Relaxed structures from a DFT study of these cases:
- a Si dangling bond (backed by two N and one O) with B in place of the Si near the interface of Si4O5N2 on Si(001)
- a Si dangling bond (backed by two N and one O) near the interface of Si4O5N2 on Si(001)

They can include metastable forms and reference structures, such as a clean host or a free molecule. Learned potentials proposed many of the starting structures, and made any amorphous part.

A periodic cell (BH5N22O54Si153, charge -2), relaxed in r2SCAN:
235
Lattice="11.5491 0 0 0 11.5491 0 -0.5436 -0.5228 28.8671" pbc="T T T"
O 10.884 7.289 0.143
O 0.398 11.349 0.258
O 3.291 11.326 0.301
Si 10.303 11.427 0.491
Si 9.275 3.84 0.562
O 5.14 6.028 0.584
Si 4.559 7.538 0.644
Si 4.931 11.258 0.63
Si 2.177 3.57 0.663
Si 5.17 3.289 0.828
Si 9.447 7.456 1.002
Si 2.263 7.59 1.017
Si 1.835 11.356 1.107
Si 9.55 1.788 1.801
O 5.559 8.088 1.804
Si 5.461 5.238 2.036
Si 1.779 5.53 2.028
Si 9.545 9.591 1.954
Si 5.475 1.461 2.128
Si 1.824 1.831 2.224
Si 9.365 5.517 2.217
Si 5.533 9.671 2.283
Si 1.811 9.432 2.375
Si 7.576 1.728 3.25
Si 11.343 1.858 3.406
Si 7.38 5.607 3.414
Si 11.386 5.568 3.426
Si 7.615 9.656 3.388
Si 3.64 5.564 3.506
Si 11.331 9.459 3.514
Si 3.686 1.729 3.624
Si 3.686 9.569 3.734
Si 7.484 3.652 4.739
Si 7.5 7.612 4.714
Si 7.586 -0.059 4.819
Si 11.347 7.504 4.823
Si 11.362 11.45 4.793
Si 3.689 3.689 4.918
Si 11.366 3.706 4.857
Si 3.691 7.518 4.882
Si 3.643 11.451 5.052
Si 9.477 -0.104 6.205
Si 1.735 3.688 6.241
Si 5.636 3.682 6.222
Si 9.406 3.704 6.167
Si 1.73 7.54 6.198
Si 9.406 7.536 6.154
Si 5.639 7.562 6.19
Si 5.66 11.431 6.226
Si 1.671 11.434 6.263
Si 9.425 5.631 7.547
Si 9.447 9.483 7.52
Si 1.724 1.787 7.621
Si 5.627 1.774 7.597
Si 9.457 1.8 7.579
Si 1.742 5.631 7.583
Si 5.642 5.632 7.555
Si 1.714 9.476 7.55
Si 5.62 9.489 7.557
Si 3.684 1.759 8.932
Si 3.698 5.641 8.927
Si 11.358 5.633 8.941
Si 3.656 9.498 8.89
Si 7.542 9.497 8.922
Si 11.361 9.492 8.924
Si 7.538 1.766 8.953
Si 11.366 1.786 8.979
Si 7.534 5.636 8.953
Si -0.17 -0.154 10.341
Si 3.67 -0.161 10.301
Si 7.528 -0.155 10.336
Si -0.16 3.707 10.325
Si 3.697 3.686 10.275
Si 7.527 3.69 10.289
Si -0.166 7.588 10.293
Si 3.669 7.596 10.276
Si 7.537 7.587 10.293
Si 5.608 3.701 11.647
Si 9.439 3.656 11.638
Si 9.468 7.61 11.642
Si 5.594 7.665 11.626
Si 1.78 -0.162 11.707
Si 5.573 -0.155 11.682
Si 9.456 -0.149 11.707
Si 1.794 3.667 11.658
Si 1.762 7.563 11.668
Si 9.48 5.626 12.873
Si 5.554 5.708 12.878
Si 5.572 1.769 13.029
Si 1.794 5.6 12.991
Si 1.77 1.766 13.084
Si 9.447 1.77 13.078
Si 1.83 9.463 13.088
Si 5.626 9.527 13.133
Si 9.451 9.491 13.097
Si 7.516 5.797 14.102
Si -0.19 5.436 14.252
Si 7.482 1.744 14.408
Si 3.733 5.701 14.373
Si -0.129 9.424 14.398
Si -0.171 1.712 14.457
Si 3.701 1.834 14.469
Si 3.731 9.447 14.565
Si 7.561 9.616 14.554
Si 7.317 3.875 15.331
Si -0.066 7.366 15.511
Si 7.54 7.557 15.681
Si -0.178 -0.242 15.819
Si 3.749 -0.096 15.822
Si -0.236 3.619 15.846
Si 3.653 3.826 15.798
Si 3.809 7.485 15.974
Si 7.635 -0.017 16.063
Si 9.093 3.865 16.743
Si 9.555 7.1 16.751
Si 5.653 4.472 16.895
Si 1.72 6.876 16.937
Si 1.758 0.175 17.029
H 1.726 1.671 17.082
Si 1.724 4.38 17.081
Si 5.875 6.809 17.165
Si 5.594 -0.063 17.301
N 9.322 5.442 17.393
Si 9.69 -0.049 17.481
O 8.339 2.77 17.796
O 1.344 7.834 18.237
O 5.375 10.082 18.204
N 5.67 1.314 18.435
O 6.063 3.911 18.423
N 9.863 7.642 18.399
O 10.261 1.106 18.543
O 9.479 10.238 18.497
Si 6.938 2.56 18.61
O 1.993 3.712 18.579
O 6.46 6.937 18.755
Si 9.72 6.016 18.922
Si 1.862 -0.072 19.357
Si 9.439 8.917 19.422
O 11.11 5.392 19.476
Si 4.431 9.899 19.534
N 3.578 -0.135 19.625
B 7.507 7.17 19.601
O 3.403 8.637 19.553
Si 1.793 8.354 19.687
Si 4.561 1.291 19.791
Si 10.89 1.31 20.037
N 1.067 1.468 19.967
Si 1.935 3.024 20.046
N 7.842 8.557 19.981
O 7.47 2.219 20.091
N 8.456 6.055 20.06
N 1.193 9.977 20.061
N 3.5 2.495 20.584
O 1.338 7.079 20.684
Si 0.422 5.679 20.827
O 10.389 9.016 20.786
O 5.418 9.615 20.783
O 7.564 11.157 20.778
O 10.614 -0.011 20.924
O 10.186 2.498 20.895
O 1.317 4.277 20.999
Si 7.023 9.642 21.006
Si 7.081 1.102 21.216
Si -0.089 10.19 21.185
N 5.398 1.125 21.343
Si 8.946 5.679 21.656
N 10.695 5.879 22.011
H 2.949 0.47 22.099
Si 3.908 1.578 22.074
O 8.59 4.154 22.093
Si 9.242 2.682 22.221
O 8.033 1.602 22.429
O 7.972 6.632 22.527
O 7.317 9.225 22.557
O 0.554 10.361 22.673
O 5.58 7.446 23.341
Si 7.177 7.794 23.296
O 3.95 2.04 23.64
O 10.127 2.516 23.562
H 1.163 4.686 23.739
Si 10.909 6.164 23.697
O 10.769 7.75 24.063
Si 0.982 10.905 24.162
H 7.02 4.396 24.315
N 0.814 5.462 24.287
O 3.186 8.108 24.327
O 2.484 -0.049 24.381
O 9.591 5.538 24.428
O 0.013 0.578 24.569
Si 4.667 7.528 24.677
Si 3.564 1.051 24.917
Si 10.453 1.697 24.917
N 7.79 7.747 24.895
N 0.842 9.504 25.132
N 7.067 4.955 25.155
Si 8.342 6.088 25.304
Si 10.871 8.763 25.334
O 4.889 0.272 25.419
O 4.567 6.043 25.362
O 9.755 9.925 25.409
Si 2.16 8.515 25.54
O 9.184 0.935 25.577
N 5.345 8.636 25.804
Si 1.309 5.552 25.945
O 10.997 2.785 25.967
Si 7.029 8.841 26.014
N 7.248 10.565 26.009
O 3.006 1.969 26.122
Si 5.697 5.155 26.161
O 1.765 7.083 26.189
Si 8.877 11.03 26.232
O 2.445 4.479 26.372
O 2.93 9.386 26.648
Si 5.909 -0.074 26.655
O 10.844 7.922 26.708
N 5.066 3.685 26.786
N 8.837 6.163 26.924
Si 3.373 3.303 27.014
N -0.031 5.26 26.987
Si 4.427 9.11 27.169
O 6.465 1.312 27.284
Si -0.419 3.619 27.343
O 6.267 6.051 27.398
Si 10.425 6.514 27.412
O 7.432 8.39 27.526
O 9.218 11.024 27.817
Si 6.049 2.763 27.93
Si 7.601 6.807 27.942
N 5.08 10.542 27.874
O 0.708 2.855 28.195
O 4.346 7.88 28.194
O 9.851 3.585 28.288
O 7.408 3.458 28.461
H 1.193 7.311 28.53
N 3.167 3 28.721

A periodic cell (BH5N22O54Si153), relaxed in r2SCAN:
235
Lattice="11.5491 0 0 0 11.5491 0 -0.5436 -0.5228 28.8671" pbc="T T T"
O 10.884 7.289 0.145
O 3.291 11.331 0.326
O 0.383 11.359 0.295
Si 10.287 11.427 0.487
Si 9.275 3.848 0.561
O 5.14 6.031 0.594
Si 4.934 11.257 0.625
Si 2.171 3.569 0.655
Si 4.561 7.542 0.652
Si 5.168 3.291 0.82
Si 9.444 7.454 0.99
Si 2.26 7.594 1.013
Si 1.831 11.359 1.119
Si 9.549 1.796 1.807
O 5.541 8.079 1.839
Si 5.457 5.239 2.038
Si 1.78 5.535 2.027
Si 9.541 9.585 1.952
Si 5.472 1.466 2.132
Si 1.825 1.834 2.234
Si 9.366 5.524 2.221
Si 5.524 9.67 2.288
Si 1.807 9.43 2.378
Si 7.573 1.726 3.263
Si 11.341 1.865 3.413
Si 7.381 5.606 3.418
Si 11.389 5.567 3.429
Si 7.609 9.658 3.39
Si 3.638 5.566 3.51
Si 11.327 9.461 3.512
Si 3.686 1.729 3.632
Si 3.677 9.573 3.742
Si 7.493 3.653 4.739
Si 7.494 7.614 4.707
Si 7.579 -0.061 4.822
Si 11.348 7.506 4.816
Si 11.356 11.454 4.787
Si 3.693 3.691 4.92
Si 11.371 3.709 4.862
Si 3.692 7.52 4.879
Si 3.635 11.454 5.058
Si 9.403 7.539 6.145
Si 9.474 -0.099 6.203
Si 1.74 3.688 6.243
Si 5.641 3.677 6.221
Si 9.412 3.705 6.173
Si 1.729 7.541 6.194
Si 5.637 7.562 6.189
Si 5.655 11.432 6.226
Si 1.661 -0.106 6.263
Si 1.707 9.482 7.547
Si 9.447 9.485 7.523
Si 1.723 1.789 7.627
Si 5.629 1.772 7.601
Si 9.459 1.8 7.587
Si 1.745 5.635 7.586
Si 5.65 5.632 7.558
Si 9.421 5.636 7.551
Si 5.619 9.487 7.559
Si 3.686 1.761 8.932
Si 3.702 5.64 8.923
Si 11.357 5.638 8.939
Si 3.652 9.502 8.88
Si 7.54 9.496 8.921
Si 11.36 9.492 8.924
Si 7.538 1.767 8.958
Si 11.369 1.79 8.986
Si 7.535 5.637 8.958
Si -0.164 -0.156 10.34
Si 3.671 -0.161 10.294
Si 7.531 -0.154 10.335
Si -0.166 3.712 10.323
Si 3.698 3.686 10.272
Si 7.528 3.692 10.291
Si -0.165 7.59 10.292
Si 3.671 7.603 10.263
Si 7.538 7.588 10.292
Si 5.608 3.701 11.649
Si 9.439 3.66 11.642
Si 9.468 7.609 11.646
Si 5.592 7.668 11.624
Si 1.787 -0.164 11.709
Si 5.574 -0.155 11.681
Si 9.459 -0.149 11.707
Si 1.793 3.672 11.657
Si 1.765 7.563 11.671
Si 9.479 5.627 12.88
Si 5.553 5.712 12.876
Si 5.575 1.769 13.03
Si 1.795 5.599 12.994
Si 1.768 1.768 13.08
Si 9.451 1.772 13.076
Si 1.835 9.462 13.099
Si 5.629 9.527 13.133
Si 9.457 9.492 13.095
Si 7.514 5.801 14.098
Si -0.188 5.432 14.251
Si 7.485 1.741 14.403
Si 3.736 5.699 14.368
Si -0.129 9.423 14.399
Si -0.168 1.709 14.453
Si 3.697 1.833 14.462
Si 7.566 9.62 14.545
Si 3.741 9.447 14.567
Si 7.324 3.875 15.321
Si -0.061 7.362 15.508
Si 7.551 7.564 15.676
Si -0.169 -0.243 15.818
Si 3.748 -0.095 15.821
Si -0.236 3.613 15.845
Si 3.654 3.826 15.794
Si 3.818 7.481 15.975
Si 7.636 -0.013 16.065
Si 9.093 3.863 16.743
Si 9.563 7.095 16.757
Si 5.658 4.467 16.891
Si 1.724 6.877 16.943
Si 1.762 0.17 17.034
H 1.74 1.669 17.055
Si 1.727 4.37 17.09
Si 5.884 6.813 17.163
Si 5.592 -0.06 17.306
N 9.325 5.439 17.387
Si 9.694 -0.052 17.486
O 8.334 2.76 17.774
O 1.346 7.834 18.231
O 5.369 10.077 18.186
N 5.667 1.318 18.426
O 6.07 3.911 18.412
N 9.866 7.638 18.394
O 10.267 1.106 18.532
O 9.476 10.227 18.481
Si 6.94 2.555 18.609
O 1.998 3.703 18.576
O 6.459 6.935 18.743
Si 9.722 6.012 18.925
Si 1.865 -0.074 19.367
Si 9.439 8.913 19.423
O 11.114 5.388 19.468
O 3.404 8.634 19.535
Si 4.431 9.896 19.527
N 3.582 -0.136 19.613
B 7.507 7.168 19.597
Si 1.796 8.352 19.688
Si 4.561 1.291 19.793
Si 10.891 1.309 20.036
N 1.069 1.465 19.961
N 7.841 8.554 19.973
O 7.478 2.211 20.082
Si 1.938 3.021 20.052
N 8.453 6.052 20.054
N 1.196 9.975 20.059
N 3.503 2.492 20.584
O 1.338 7.076 20.674
Si 0.421 5.676 20.826
O 10.391 9.013 20.779
O 5.421 9.613 20.77
O 7.567 11.153 20.766
O 10.612 -0.017 20.91
O 10.188 2.497 20.888
O 1.316 4.274 20.993
Si 7.024 9.64 21.003
Si 7.088 1.097 21.214
Si -0.089 10.188 21.186
N 5.404 1.126 21.336
Si 8.944 5.677 21.657
N 10.694 5.88 22.007
H 2.96 0.465 22.096
Si 3.915 1.576 22.077
O 8.59 4.151 22.085
Si 9.246 2.682 22.22
O 8.04 1.598 22.423
O 7.97 6.632 22.523
O 7.318 9.223 22.552
O 0.551 10.363 22.671
O 5.577 7.449 23.343
Si 7.174 7.793 23.294
O 3.955 2.037 23.642
O 10.131 2.518 23.559
H 1.159 4.68 23.742
Si 10.908 6.163 23.696
O 10.768 7.748 24.067
Si 0.981 10.905 24.163
H 7.018 4.391 24.32
N 0.812 5.46 24.287
O 3.185 8.115 24.333
O 2.484 -0.05 24.381
O 9.589 5.536 24.425
O 0.012 0.578 24.571
Si 4.664 7.531 24.677
Si 3.563 1.049 24.917
Si 10.453 1.696 24.914
N 7.788 7.746 24.895
N 0.841 9.506 25.135
N 7.064 4.954 25.158
Si 8.34 6.087 25.3
Si 10.871 8.763 25.335
O 4.888 0.273 25.427
O 4.562 6.046 25.366
O 9.752 9.923 25.415
Si 2.157 8.516 25.544
O 9.182 0.938 25.578
N 5.345 8.635 25.811
Si 1.308 5.553 25.942
O 10.993 2.784 25.97
Si 7.029 8.841 26.014
N 7.247 10.566 26.015
O 3.005 1.967 26.126
Si 5.693 5.159 26.158
O 1.763 7.083 26.193
Si 8.876 11.033 26.227
O 2.441 4.479 26.38
Si 5.91 -0.071 26.655
O 10.843 7.925 26.713
O 2.926 9.378 26.665
N 5.064 3.687 26.79
N 8.835 6.16 26.924
Si 3.37 3.303 27.008
N -0.031 5.26 26.992
Si 4.428 9.11 27.17
O 6.465 1.312 27.298
Si -0.423 3.621 27.339
O 6.261 6.048 27.405
Si 10.424 6.515 27.408
O 7.432 8.39 27.53
O 9.214 11.031 27.82
Si 6.049 2.767 27.923
Si 7.597 6.805 27.932
N 5.079 10.546 27.88
O 0.69 2.847 28.207
O 4.362 7.896 28.22
O 9.849 3.593 28.296
O 7.397 3.461 28.486
H 1.19 7.308 28.525
N 3.161 3 28.725

A periodic cell (BH5N22O54Si153), relaxed in HSE06:
235
Lattice="11.5491 0 0 0 11.5491 0 -0.5436 -0.5228 28.8671" pbc="T T T"
O 10.891 7.273 0.139
O 3.291 11.318 0.342
O 0.384 11.353 0.318
Si 10.291 11.419 0.506
Si 9.283 3.829 0.561
O 5.142 6.032 0.613
Si 4.931 11.247 0.629
Si 2.177 3.569 0.662
Si 4.567 7.541 0.674
Si 5.157 3.292 0.824
Si 9.456 7.444 0.983
Si 2.267 7.585 1.04
Si 1.834 11.352 1.134
Si 9.559 1.788 1.823
O 5.548 8.078 1.857
Si 5.457 5.236 2.05
Si 1.792 5.525 2.048
Si 9.552 9.573 1.962
Si 5.472 1.463 2.132
Si 1.835 1.831 2.24
Si 9.375 5.514 2.217
Si 5.528 9.667 2.3
Si 1.812 9.425 2.395
Si 7.577 1.719 3.265
Si 11.351 1.859 3.421
Si 7.391 5.596 3.42
Si 11.394 5.558 3.436
Si 7.618 9.649 3.395
Si 3.645 5.562 3.526
Si 11.331 9.453 3.525
Si 3.695 1.724 3.64
Si 3.684 9.57 3.753
Si 7.501 3.644 4.742
Si 7.502 7.605 4.709
Si 7.587 -0.067 4.824
Si 11.354 7.496 4.822
Si 11.363 11.448 4.793
Si 3.703 3.683 4.928
Si 11.378 3.703 4.87
Si 3.699 7.516 4.888
Si 3.643 11.451 5.066
Si 9.409 7.531 6.148
Si 9.481 -0.104 6.205
Si 1.748 3.682 6.247
Si 5.651 3.67 6.225
Si 9.418 3.697 6.176
Si 1.736 7.534 6.198
Si 5.647 7.555 6.192
Si 5.665 11.426 6.229
Si 1.667 -0.113 6.267
Si 1.715 9.475 7.548
Si 9.454 9.479 7.521
Si 1.73 1.782 7.629
Si 5.639 1.765 7.603
Si 9.466 1.793 7.589
Si 1.753 5.628 7.588
Si 5.659 5.626 7.559
Si 9.428 5.628 7.551
Si 5.629 9.481 7.56
Si 3.694 1.754 8.93
Si 3.71 5.634 8.922
Si 11.365 5.632 8.938
Si 3.66 9.497 8.877
Si 7.549 9.491 8.921
Si 11.368 9.487 8.922
Si 7.548 1.759 8.958
Si 11.376 1.783 8.985
Si 7.543 5.631 8.958
Si -0.156 -0.162 10.338
Si 3.68 -0.168 10.292
Si 7.54 -0.161 10.334
Si -0.157 3.706 10.319
Si 3.706 3.679 10.268
Si 7.537 3.685 10.287
Si -0.157 7.584 10.288
Si 3.677 7.597 10.26
Si 7.547 7.583 10.29
Si 5.617 3.692 11.642
Si 9.447 3.654 11.636
Si 9.477 7.605 11.641
Si 5.599 7.664 11.617
Si 1.795 -0.17 11.706
Si 5.583 -0.162 11.676
Si 9.468 -0.155 11.704
Si 1.802 3.667 11.651
Si 1.771 7.559 11.666
Si 9.49 5.622 12.869
Si 5.56 5.704 12.861
Si 5.584 1.762 13.023
Si 1.803 5.594 12.986
Si 1.776 1.764 13.073
Si 9.459 1.768 13.07
Si 1.842 9.456 13.094
Si 5.637 9.52 13.127
Si 9.465 9.486 13.091
Si 7.521 5.795 14.078
Si -0.179 5.428 14.242
Si -0.16 1.708 14.445
Si 7.494 1.734 14.394
Si 3.747 5.692 14.353
Si -0.121 9.419 14.394
Si 3.706 1.827 14.452
Si 7.573 9.616 14.537
Si 3.748 9.438 14.559
Si 7.334 3.871 15.305
Si -0.052 7.355 15.503
Si 7.562 7.552 15.653
Si -0.164 -0.242 15.808
Si 3.751 -0.1 15.808
Si -0.23 3.614 15.833
Si 3.664 3.822 15.778
Si 3.834 7.468 15.959
Si 7.638 -0.016 16.057
Si 9.097 3.861 16.732
Si 9.566 7.081 16.744
Si 5.668 4.463 16.871
Si 1.741 6.866 16.926
Si 1.766 0.182 17.017
H 1.746 1.681 17.02
Si 1.737 4.364 17.073
Si 5.903 6.805 17.144
Si 5.588 -0.058 17.298
N 9.331 5.433 17.384
Si 9.697 -0.053 17.476
O 8.329 2.752 17.749
O 1.376 7.817 18.22
O 5.366 10.084 18.177
N 5.662 1.32 18.411
O 6.072 3.904 18.389
N 9.854 7.637 18.376
O 10.268 1.097 18.527
O 9.476 10.222 18.459
Si 6.939 2.55 18.589
O 2.002 3.701 18.559
O 6.485 6.941 18.717
Si 9.72 6.016 18.919
Si 1.869 -0.07 19.35
Si 9.44 8.915 19.407
O 11.111 5.402 19.467
O 3.415 8.639 19.531
Si 4.435 9.903 19.519
N 3.584 -0.132 19.599
B 7.52 7.174 19.583
Si 1.81 8.349 19.674
Si 4.561 1.295 19.779
N 1.072 1.467 19.942
Si 10.897 1.3 20.028
Si 1.94 3.024 20.035
N 7.846 8.559 19.966
N 1.207 9.973 20.038
O 7.479 2.201 20.058
N 8.458 6.064 20.052
N 3.5 2.49 20.572
O 1.346 7.08 20.664
Si 0.426 5.685 20.818
O 10.405 9.013 20.75
O 5.426 9.62 20.757
O 7.566 11.152 20.779
O 10.633 -0.027 20.898
O 10.194 2.474 20.895
O 1.319 4.28 20.972
Si 7.026 9.638 21
Si 7.085 1.1 21.199
Si -0.072 10.18 21.169
N 5.403 1.134 21.316
Si 8.952 5.682 21.652
N 10.702 5.891 22.003
H 2.964 0.458 22.081
Si 3.915 1.572 22.062
O 8.615 4.151 22.069
Si 9.248 2.675 22.218
O 8.025 1.612 22.409
O 7.969 6.623 22.522
O 7.309 9.206 22.544
O 0.566 10.348 22.655
O 5.575 7.439 23.347
Si 7.169 7.782 23.291
O 3.964 2.022 23.629
O 10.113 2.496 23.569
H 1.18 4.704 23.721
Si 10.908 6.165 23.694
O 10.765 7.745 24.075
Si 0.985 10.892 24.149
H 7.023 4.38 24.33
N 0.807 5.455 24.285
O 3.191 8.095 24.341
O 2.479 -0.045 24.37
O 9.587 5.538 24.415
O 0.002 0.553 24.552
Si 4.671 7.518 24.686
Si 3.568 1.042 24.906
Si 10.453 1.673 24.916
N 7.78 7.74 24.892
N 0.849 9.493 25.125
N 7.074 4.946 25.164
Si 8.343 6.086 25.294
Si 10.88 8.754 25.344
O 4.883 0.254 25.424
O 4.58 6.036 25.373
O 9.755 9.903 25.448
Si 2.161 8.497 25.545
O 9.191 0.915 25.594
N 5.344 8.624 25.82
Si 1.306 5.538 25.938
O 11.006 2.751 25.975
Si 7.028 8.833 26.017
N 7.247 10.556 26.029
O 3.025 1.966 26.115
Si 5.708 5.151 26.167
O 1.765 7.065 26.193
Si 8.877 11.017 26.25
O 2.441 4.467 26.372
Si 5.9 -0.085 26.657
O 10.866 7.908 26.715
O 2.925 9.353 26.669
N 5.07 3.685 26.799
N 8.845 6.163 26.914
Si 3.377 3.299 27.004
N -0.034 5.24 26.984
Si 4.426 9.096 27.18
O 6.441 1.3 27.3
Si -0.427 3.602 27.337
O 6.278 6.032 27.415
Si 10.433 6.502 27.403
O 7.435 8.379 27.528
O 9.211 11.021 27.842
Si 6.041 2.754 27.932
Si 7.612 6.799 27.927
N 5.071 10.534 27.884
O 0.678 2.85 28.231
O 4.362 7.896 28.242
O 9.834 3.572 28.276
O 7.391 3.424 28.512
H 1.198 7.285 28.551
N 3.159 3.001 28.72
